Relaxed structures from a DFT study of interstitial O in a stack of amorphous SiO2 between TaN(001) electrodes with 4.0 more O per nm²

They can include metastable forms and reference structures, such as a clean host or a free molecule. Learned potentials proposed many of the starting structures, and made any amorphous part.

A periodic cell (N65O105Si47Ta65), relaxed in r2SCAN:
282
Lattice="11.2093 0 0 0 11.2093 0 0.1542 0.5646 28.8184" pbc="T T T"
Ta 6.496 2.024 0.027
Ta 10.884 2.814 0.042
N 1.617 3.31 0.034
N 9.372 9.331 0.05
Ta 0.463 10.017 0.021
N 2.523 10.02 0.007
N 4.293 1.537 0.064
N 8.635 2.379 0.062
N 5.941 4.166 0.14
N 3.356 5.873 0.134
N 7.684 6.79 0.106
Ta 9.937 7.201 0.086
N 0.801 7.665 0.06
Ta 7.104 8.913 0.081
Ta 4.629 10.408 0.066
Ta 8.866 0.241 0.233
Ta 3.637 3.719 0.174
N 10.277 5.063 0.203
N 8.175 4.706 1.638
Ta 5.122 8.521 1.97
Ta 11.192 0.621 2.125
Ta 4.142 1.658 2.126
N 6.4 1.97 2.149
N 1.096 5.322 2.121
N 5.492 6.33 2.137
Ta 2.511 10.272 2.121
Ta 7.013 11.013 2.13
Ta 1.787 3.264 2.186
N 9.854 7.284 2.213
N 2.989 8.084 2.221
Ta 9.424 9.523 2.173
N 9.055 0.535 2.343
N 2.063 1.135 2.325
Ta 8.525 2.684 2.33
N 10.736 2.876 2.275
Ta 6.173 4.202 2.314
Ta 3.225 5.885 2.318
Ta 7.71 6.65 2.333
Ta 0.886 7.505 2.285
N 7.319 8.825 2.267
N 0.406 9.661 2.319
N 4.743 10.696 2.255
N 3.959 3.823 2.377
Ta 10.161 5.026 2.353
N 5.023 8.435 4.21
N 4.247 1.388 4.312
Ta 6.297 2.108 4.312
Ta 1.337 5.554 4.328
Ta 5.711 6.403 4.349
Ta 9.921 7.044 4.294
N 6.901 11.153 4.323
N 11.203 0.876 4.362
N 1.668 3.37 4.424
Ta 8.203 4.615 4.42
N 9.418 9.204 4.396
N 2.59 10.185 4.369
Ta 9.132 0.197 4.494
N 8.482 2.354 4.471
Ta 10.616 2.954 4.548
N 3.566 5.807 4.468
N 0.731 7.724 4.509
Ta 7.206 8.876 4.501
Ta 4.821 10.521 4.516
Ta 2.126 1.206 4.576
Ta 3.942 3.614 4.582
N 6.023 4.271 4.584
Ta 2.905 7.944 4.561
Ta 0.338 9.883 4.565
N 10.405 5.038 4.693
N 7.83 6.769 4.688
Ta 4.343 1.741 6.51
N 6.565 1.873 6.542
Ta 5.287 8.55 6.479
Ta 6.917 10.922 6.535
N 9.067 0.401 6.606
Ta 0.104 0.582 6.601
Ta 8.721 2.586 6.633
Ta 1.773 3.24 6.625
N 8.11 4.593 6.617
Ta 3.287 6.053 6.641
Ta 9.37 9.42 6.57
Ta 2.387 10.244 6.582
N 4.662 10.72 6.64
N 3.796 3.918 6.75
N 1.233 5.39 6.715
N 5.588 6.325 6.716
N 9.973 7.171 6.725
Ta 1.019 7.556 6.676
N 3.165 8.233 6.686
N 7.396 8.731 6.739
N 2.248 1.161 6.824
N 10.89 2.766 6.76
Ta 5.941 4.095 6.767
N 0.29 9.589 6.772
Ta 10.335 4.945 6.93
Ta 7.833 6.649 6.935
Ta 6.412 2.251 8.635
N 4.349 1.624 8.692
N 5.162 8.522 8.665
N 6.869 11.116 8.698
N 11.184 0.682 8.787
N 8.627 2.422 8.813
Ta 8.316 4.634 8.835
N 3.404 5.929 8.776
Ta 2.887 8.106 8.824
N 9.461 9.293 8.778
N 2.6 10.265 8.761
Ta 4.862 10.624 8.775
Ta 8.945 11.375 8.763
N 1.778 3.286 8.858
Ta 4.01 3.761 8.927
Ta 9.789 7.181 8.861
N 0.813 7.502 8.864
Ta 7.302 8.88 8.937
Ta 0.504 9.73 8.915
Ta 2.037 1.104 8.965
Ta 10.78 2.954 8.987
N 6.128 4.327 8.995
Ta 5.654 6.36 8.993
Ta 1.216 5.366 9.148
N 7.721 6.754 9.203
N 10.337 5.114 9.267
O 8.742 11.333 10.635
O 3.153 8.313 10.711
O 4.681 10.847 10.695
O 2.484 1.112 10.803
O 7.052 9.021 10.805
O 0.208 9.544 10.826
O 10.977 2.455 10.937
O 4.165 3.713 10.861
O 5.213 6.683 10.861
O 1.514 5.434 11.068
O 9.507 7.723 11.438
Si 3.714 0.494 11.666
O 6.705 3.228 11.702
O 9.112 3.915 11.666
Si 4.195 7.617 11.724
Si 5.102 3.162 12.048
Si 10.496 8.989 12.007
Si 10.025 2.661 12.2
O 7.538 5.785 12.184
Si 8.54 11.235 12.214
Si 6.599 9.204 12.344
O 4.595 1.66 12.375
Si 7.762 4.207 12.518
Si 2.044 5.656 12.589
Si 8.479 7.031 12.601
O 5.071 8.721 12.565
O 8.957 1.5 12.673
O 3.237 6.758 12.706
O 9.604 10.126 12.712
O 7.059 10.735 12.713
O 3.006 10.746 12.762
O 7.536 8.186 13.2
O 0.116 8.367 13.235
O 5.199 4.12 13.346
O 2.686 4.374 13.335
O 0.834 5.952 13.609
O 10.548 3.028 13.713
O 9.49 6.513 13.736
O 8.123 3.928 14.091
Si 10.986 7.031 14.089
Si 3.957 4.445 14.323
Si 2.534 10.768 14.274
O 1.074 11.485 14.667
Si 9.384 3.169 14.86
O 2.063 9.386 15.079
O 4.44 5.721 15.209
O 3.699 11.442 15.19
O 3.719 3.221 15.341
O 8.728 1.815 15.516
O 10.967 7.265 15.674
O 6.152 2.25 15.819
Si 0.979 10.37 15.895
O 10.088 3.92 16.132
O 10.729 9.788 16.279
Si 7.451 1.537 16.459
Si 4.79 2.818 16.474
O 7.061 11.175 16.635
Si 4.832 5.705 16.798
Si 10.295 8.258 16.756
Si 3.499 11.44 16.813
O 8.704 7.91 16.952
O 6.117 6.688 17.061
O 1.928 11.013 17.105
O 4.031 1.685 17.346
O 5.221 4.181 17.253
O 4.54 10.381 17.45
O 3.401 5.996 17.536
Si 10.79 3.622 17.568
O 1.017 4.436 17.682
O 10.923 1.987 17.79
Si 7.285 7.618 17.765
Si 6.115 10.518 17.802
O 7.706 2.14 17.968
O 11.169 8.103 18.085
O 6.635 9.043 18.077
Si 2.266 5.238 18.423
O 9.808 4.133 18.767
O 1.917 1.8 18.998
Si 0.406 1.283 19.095
O 6.278 11.48 19.1
O 7.641 6.963 19.185
O 3.079 4.147 19.314
O 1.637 6.419 19.332
Si 7.28 1.518 19.399
O 0.43 10.901 19.426
Si 0.344 7.373 19.458
O 10.288 6.46 19.79
Si 2.774 2.711 19.986
Si 9.811 4.974 20.146
O 8.58 0.949 20.178
O 4.064 1.778 20.249
O 10.952 1.934 20.425
O 6.484 2.573 20.38
O 0.57 8.513 20.561
O 8.346 5.19 20.843
Si 7.877 6.747 20.767
Si 0.461 10.089 20.852
O 10.854 4.4 21.219
O 7.737 9.952 21.174
Si 5.268 1.97 21.289
O 1.909 3.007 21.336
Si 8.809 11.147 21.42
Si 0.297 2.966 21.522
O 6.613 7.478 21.595
O 8.937 7.7 21.637
O 10.288 10.523 21.582
O 1.732 10.375 21.845
O 6.003 0.786 22.13
Si 7.678 8.643 22.123
O 4.41 2.63 22.531
O 8.482 0.673 22.844
O 11.031 2.498 22.972
Si 7.012 1.004 23.393
Si 2.279 10.229 23.379
O 3.566 11.281 23.496
Si 3.641 1.701 23.633
O 7.607 9.284 23.603
O 2.128 2.001 23.912
O 2.831 8.778 23.895
O 7.033 2.532 23.995
O 0.992 10.489 24.308
Si 0.637 2.386 24.363
O 6.392 11.369 24.611
O 4.57 2.22 24.934
O 0.942 3.865 24.921
O 5.702 4.643 24.944
O 3.863 6.59 25.038
Si 6.052 3.083 25.144
O 8.495 7.616 25.067
Si 8.342 9.218 25.062
O 9.656 10.155 25.135
O 10.408 5.745 25.178
Si 3.636 8.208 25.195
O 5.002 9.102 25.226
O 11.011 1.321 25.256
Si 11.114 10.901 25.432
Si 5.812 10.386 25.747
Si 4.73 5.525 25.931
Si 0.236 4.803 25.997
Si 9.314 6.602 25.991
O 7.267 9.711 26.289
O 2.326 1.696 26.712
O 6.306 2.678 26.695
O 8.344 5.527 26.716
O 2.935 8.447 26.654
O 3.944 4.303 26.796
O 4.905 11.317 26.758
Ta 3.972 2.147 26.932
O 1.227 5.777 26.852
O 5.559 6.486 26.918
O 0.383 10.481 26.887
O 10.703 3.769 26.995
O 10.055 7.611 27.005
Ta 8.167 4.892 28.51
N 5.164 8.937 28.507
Ta 3.029 8.474 28.56
Ta 1.342 6.062 28.745
N 6.909 11.632 28.721
N 11.203 1.327 28.802
Ta 5.792 6.972 28.786
